Relaxed crystal structures

CsAg2Se2 (I4/mmm), relaxed in r2SCAN:
{"group": "I4/mmm", "cell": {"a": 4.381, "c": 14.621}, "sites": [["Cs", "2a", 0, 0, 0], ["Ag", "4d", 0, 0.5, 0.25], ["Se", "4e", 0, 0, 0.3572]]}

CsAg2Te2 (I4/mmm), relaxed in r2SCAN:
{"group": "I4/mmm", "cell": {"a": 4.466, "c": 16.487}, "sites": [["Cs", "2a", 0, 0, 0], ["Ag", "4d", 0, 0.5, 0.25], ["Te", "4e", 0, 0, 0.3571]]}

KAg2Se2 (I4/mmm), relaxed in r2SCAN:
{"group": "I4/mmm", "cell": {"a": 4.324, "c": 13.247}, "sites": [["K", "2a", 0, 0, 0], ["Ag", "4d", 0, 0.5, 0.25], ["Se", "4e", 0, 0, 0.372]]}

TlAg2Se2 (I4/mmm), relaxed in r2SCAN:
{"group": "I4/mmm", "cell": {"a": 4.112, "c": 14.504}, "sites": [["Tl", "2a", 0, 0, 0], ["Ag", "4d", 0, 0.5, 0.25], ["Se", "4e", 0, 0, 0.3714]]}

RbAg2Se2 (I4/mmm), relaxed in r2SCAN:
{"group": "I4/mmm", "cell": {"a": 4.366, "c": 13.814}, "sites": [["Rb", "2a", 0, 0, 0], ["Ag", "4d", 0, 0.5, 0.25], ["Se", "4e", 0, 0, 0.3643]]}

CsAg2S2 (I4/mmm), relaxed in r2SCAN:
{"group": "I4/mmm", "cell": {"a": 4.284, "c": 14.037}, "sites": [["Cs", "2a", 0, 0, 0], ["Ag", "4d", 0, 0.5, 0.25], ["S", "4e", 0, 0, 0.3539]]}

Ag2TlP2 (Cmcm), relaxed in r2SCAN:
{"group": "Cmcm", "cell": {"a": 3.253, "b": 11.684, "c": 11.502}, "sites": [["Tl", "4c", 0, 0.473, 0.25], ["Ag", "4a", 0, 0, 0], ["Ag", "4c", 0, 0.2216, 0.25], ["P", "8f", 0, 0.203, 0.0419]]}

Ag2PbP2 (Cmcm), relaxed in r2SCAN:
{"group": "Cmcm", "cell": {"a": 3.234, "b": 11.715, "c": 11.474}, "sites": [["Pb", "4c", 0, 0.4718, 0.25], ["Ag", "4a", 0, 0, 0], ["Ag", "4c", 0, 0.2229, 0.25], ["P", "8f", 0, 0.2031, 0.0419]]}

Ag2PbP2 (Cmcm), no spin, relaxed in r2SCAN:
{"group": "Cmcm", "cell": {"a": 3.234, "b": 11.714, "c": 11.473}, "sites": [["Ag", "4a", 0, 0, 0], ["Ag", "4c", 0, 0.2229, 0.25], ["Pb", "4c", 0, 0.4718, 0.25], ["P", "8f", 0, 0.2031, 0.042]]}

RbAg2Se2 (Cm), relaxed in r2SCAN:
{"group": "Cm", "cell": {"a": 15.711, "b": 4.561, "c": 8.61, "beta": 113.02}, "sites": [["Rb", "2a", 0.7887, 0, 0.1444], ["Rb", "2a", 0.6921, 0, 0.5632], ["Ag", "2a", 0.9246, 0, 0.88], ["Ag", "2a", 0.5072, 0, 0.7871], ["Ag", "2a", 0.492, 0, 0.1575], ["Ag", "2a", 0.9705, 0, 0.571], ["Se", "2a", 0.1166, 0, 0.9314], ["Se", "2a", 0.102, 0, 0.2031], ["Se", "2a", 0.3419, 0, 0.8599], ["Se", "2a", 0.4451, 0, 0.4296]]}

RbAg2Se2 (P-3m1), relaxed in r2SCAN:
{"group": "P-3m1", "cell": {"a": 4.376, "c": 8.259}, "sites": [["Rb", "1a", 0, 0, 0], ["Ag", "2d", "1/3", "2/3", 0.6184], ["Se", "2d", "1/3", "2/3", 0.2849]]}

KAg2Se2 (P4/mmm), no spin, relaxed in r2SCAN:
{"group": "P4/mmm", "cell": {"a": 4.441, "c": 12.707}, "sites": [["K", "1a", 0, 0, 0], ["K", "1d", 0.5, 0.5, 0.5], ["Ag", "4i", 0, 0.5, 0.2401], ["Se", "2g", 0, 0, 0.3531], ["Se", "2h", 0.5, 0.5, 0.1019]]}

RbAg2Se2 (P4/mmm), relaxed in PBEsol:
{"group": "P4/mmm", "cell": {"a": 4.451, "c": 12.496}, "sites": [["Rb", "1a", 0, 0, 0], ["Rb", "1d", 0.5, 0.5, 0.5], ["Ag", "4i", 0, 0.5, 0.2387], ["Se", "2g", 0, 0, 0.3493], ["Se", "2h", 0.5, 0.5, 0.1077]]}

CsAg2Te2 (P4/mmm), no spin, relaxed in r2SCAN:
{"group": "P4/mmm", "cell": {"a": 4.897, "c": 13.552}, "sites": [["Cs", "1a", 0, 0, 0], ["Cs", "1d", 0.5, 0.5, 0.5], ["Ag", "4i", 0, 0.5, 0.2356], ["Te", "2g", 0, 0, 0.339], ["Te", "2h", 0.5, 0.5, 0.114]]}

RbAg2Te2 (I4/mmm), relaxed in r2SCAN:
{"group": "I4/mmm", "cell": {"a": 4.388, "c": 16.172}, "sites": [["Rb", "2a", 0, 0, 0], ["Ag", "4d", 0, 0.5, 0.25], ["Te", "4e", 0, 0, 0.3623]]}

CsAg2Te2 (P4/nmm), relaxed in r2SCAN:
{"group": "P4/nmm", "origin": 2, "cell": {"a": 5.168, "c": 11.37}, "sites": [["Cs", "2c", 0.25, 0.25, 0.2425], ["Ag", "2a", 0.75, 0.25, 0], ["Ag", "2c", 0.25, 0.25, 0.6185], ["Te", "2b", 0.75, 0.25, 0.5], ["Te", "2c", 0.25, 0.25, 0.872]]}

CsAg2Te2 (Pnma), relaxed in r2SCAN:
{"group": "Pnma", "cell": {"a": 10.858, "b": 4.796, "c": 12.395}, "sites": [["Cs", "4c", 0.2443, 0.25, 0.3339], ["Ag", "4c", 0.039, 0.25, 0.6241], ["Ag", "4c", 0.095, 0.25, 0.0481], ["Te", "4c", 0.4664, 0.25, 0.6559], ["Te", "4c", 0.3592, 0.25, 0.0515]]}

CsAg2Te2 (P-1), relaxed in r2SCAN:
{"group": "P-1", "cell": {"a": 4.89, "b": 10.105, "c": 14.963, "alpha": 78.59, "beta": 80.73, "gamma": 76.02}, "sites": [["Cs", "2i", 0.247, 0.0277, 0.3378], ["Cs", "2i", 0.2475, 0.5262, 0.8384], ["Ag", "2i", 0.0055, 0.4316, 0.4133], ["Ag", "2i", 0.0062, 0.9305, 0.9138], ["Ag", "2i", 0.4088, 0.598, 0.419], ["Ag", "2i", 0.4094, 0.0972, 0.9187], ["Te", "2i", 0.1138, 0.7717, 0.1563], ["Te", "2i", 0.115, 0.2703, 0.6555], ["Te", "2i", 0.4281, 0.212, 0.082], ["Te", "2i", 0.4286, 0.7109, 0.5829]]}
